Relaxed surfaces of LuErO2H2 (P-4m2)

Miller indices refer to the conventional cell with roughly a = 3.7 Å, c = 5.2 Å. A slab's termination, or an adsorbate's site, needn't be the most stable one. Unless it was free, the lattice is the bulk crystal's, which may come from another functional.

A (100) slab (8 Er, 16 H, 8 Lu and 16 O atoms), relaxed in r2SCAN:
48
Lattice="3.6561 0 0 0 10.3437 0 0 0 29.9044" pbc="T T F"
H 0 1.102 7.496
Er 1.828 2.663 7.838
O 0 3.792 7.771
H 1.828 9.144 9.212
O 1.828 1.335 9.537
H 1.828 3.813 9.526
Lu 0 5.156 9.51
Lu 0 0.08 9.556
O 1.828 6.292 9.555
Er 1.828 7.723 11.166
O 0 9.088 11.241
H 0 1.286 11.291
O 0 3.899 11.337
H 0 6.487 11.318
Er 1.828 2.631 11.372
O 1.828 1.29 13.139
Lu 0 5.222 13.134
O 1.828 6.484 13.103
H 1.828 9.073 13.093
Lu 0 10.327 13.126
H 1.828 3.922 13.158
Er 1.828 7.775 14.922
O 0 9.075 14.941
H 0 1.294 14.951
Er 1.828 2.603 14.983
O 0 3.903 14.964
H 0 6.466 14.953
H 1.828 9.094 16.747
Lu 0 0.05 16.771
O 1.828 1.312 16.801
H 1.828 3.901 16.811
Lu 0 5.155 16.779
O 1.828 6.462 16.765
Er 1.828 7.803 18.532
H 0 1.315 18.586
H 0 6.458 18.614
O 0 9.071 18.567
Er 1.828 2.551 18.739
O 0 3.916 18.664
O 1.828 1.12 20.35
Lu 0 5.252 20.349
O 1.828 6.507 20.368
H 1.828 8.985 20.378
Lu 0 10.328 20.394
H 1.828 3.972 20.692
Er 1.828 7.835 22.067
O 0 8.964 22.133
H 0 6.274 22.409

A (100) slab (4 Er, 8 H, 4 Lu and 8 O atoms), relaxed in r2SCAN with the first 12 atoms held:
24
Lattice="3.6561 0 0 0 5.1718 0 0 0 28.0764" pbc="T T F"
Lu 0 0 11.296
O 1.828 1.282 11.296
H 1.828 3.89 11.296
H 0 1.282 13.124
Er 1.828 2.586 13.124
O 0 3.89 13.124
Lu 0 0 14.952
O 1.828 1.282 14.952
H 1.828 3.89 14.952
H 0 1.282 16.78
Er 1.828 2.586 16.78
O 0 3.89 16.78
H 1.828 3.834 7.36
Lu 0 0.021 7.804
O 1.828 1.125 7.784
Er 1.828 2.556 9.4
H 0 1.261 9.486
O 0 3.869 9.461
O 1.828 1.269 18.624
H 1.828 3.873 18.591
Lu 0 5.144 18.67
Er 1.828 2.613 20.293
O 0 3.742 20.287
H 0 1.237 20.712

A (101) slab (5 Er, 10 H, 5 Lu and 10 O atoms), relaxed in r2SCAN with the first 10 atoms held:
30
Lattice="3.6561 0 0 0 6.3336 0 0 0 28.7271" pbc="T T F"
O 0 0.011 12.131
O 1.828 3.159 12.118
H 0 2.104 13.611
H 1.828 5.289 13.623
Lu 0 0.002 14.363
Er 1.828 3.169 14.363
O 1.828 1.049 15.103
O 0 4.234 15.116
H 1.828 3.178 16.609
H 0 6.328 16.596
H 1.828 3.202 7.464
H 0 6.3 7.458
Er 1.828 1.056 8.514
Lu 0 4.223 8.535
O 0 2.117 9.144
O 1.828 5.275 9.15
H 1.828 1.067 10.609
H 0 4.214 10.601
Lu 0 2.11 11.506
Er 1.828 5.283 11.499
Er 1.828 1.058 17.491
Lu 0 4.225 17.504
O 0 2.123 18.117
O 1.828 5.272 18.114
H 1.828 1.064 19.58
H 0 4.221 19.569
Lu 0 2.114 20.435
Er 1.828 5.282 20.457
O 0 0.02 21.035
O 1.828 3.155 21.029

A (201) slab (6 Er, 12 H, 6 Lu and 12 O atoms), relaxed in r2SCAN with the first 14 atoms held:
36
Lattice="3.6561 0 0 0 10.9708 0 0 0 25.6212" pbc="T T F"
O 1.828 4.866 11.087
H 0 10.352 11.087
Er 1.828 0.61 11.522
O 0 1.84 11.956
H 1.828 7.325 11.956
Lu 0 8.534 12.383
H 0 4.257 12.811
O 1.828 9.743 12.811
Er 1.828 5.487 13.245
H 1.828 1.23 13.68
O 0 6.716 13.68
Lu 0 2.439 14.107
O 1.828 3.648 14.534
H 0 9.134 14.534
H 0 0.362 7.375
Er 1.828 1.76 8.225
H 1.828 8.486 8.277
O 0 2.793 8.571
Lu 0 9.734 9.024
H 0 5.566 9.175
O 1.828 10.902 9.362
Er 1.828 6.703 9.904
H 1.828 2.412 10.211
O 0 7.942 10.212
Lu 0 3.642 10.652
Er 1.828 10.275 15.154
H 1.828 6.061 15.302
O 0 0.637 15.422
Lu 0 7.273 15.849
H 0 3.046 16.179
O 1.828 8.402 16.155
Er 1.828 4.358 16.7
O 0 5.485 17.04
H 1.828 0.002 17.357
Lu 0 1.447 17.425
O 1.828 2.496 17.87

A (112) slab (6 Er, 12 H, 6 Lu and 12 O atoms), relaxed in r2SCAN:
36
Lattice="5.1705 0 0 0 7.3131 0 0 0 24.437" pbc="T T F"
H 3.905 3.698 7.398
H 3.904 7.273 7.385
Er 2.532 1.834 7.797
O 1.411 3.668 7.789
Lu 2.537 5.482 7.837
O 1.428 7.305 7.79
Er 5.17 0.001 9.402
Lu 0.002 3.659 9.399
H 1.284 1.838 9.496
O 3.863 1.84 9.476
H 1.284 5.478 9.497
O 3.869 5.476 9.493
O 1.262 0.011 11.293
H 3.851 0.015 11.319
Lu 2.563 1.829 11.338
O 1.264 3.65 11.276
H 3.844 3.645 11.303
Er 2.561 5.488 11.348
Lu 5.148 0.003 13.099
H 1.265 1.817 13.118
O 3.847 1.821 13.144
Er 5.147 3.657 13.089
H 1.258 5.5 13.134
O 3.849 5.495 13.161
O 1.284 3.669 14.944
H 3.869 3.666 14.94
H 3.869 7.307 14.941
Er 2.585 1.83 15.035
Lu 2.588 5.486 15.038
O 1.278 7.304 14.961
O 4.014 1.84 16.647
Lu 5.122 3.663 16.6
O 3.997 5.477 16.648
Er 5.118 7.31 16.64
H 1.32 5.446 17.039
H 1.319 1.872 17.052
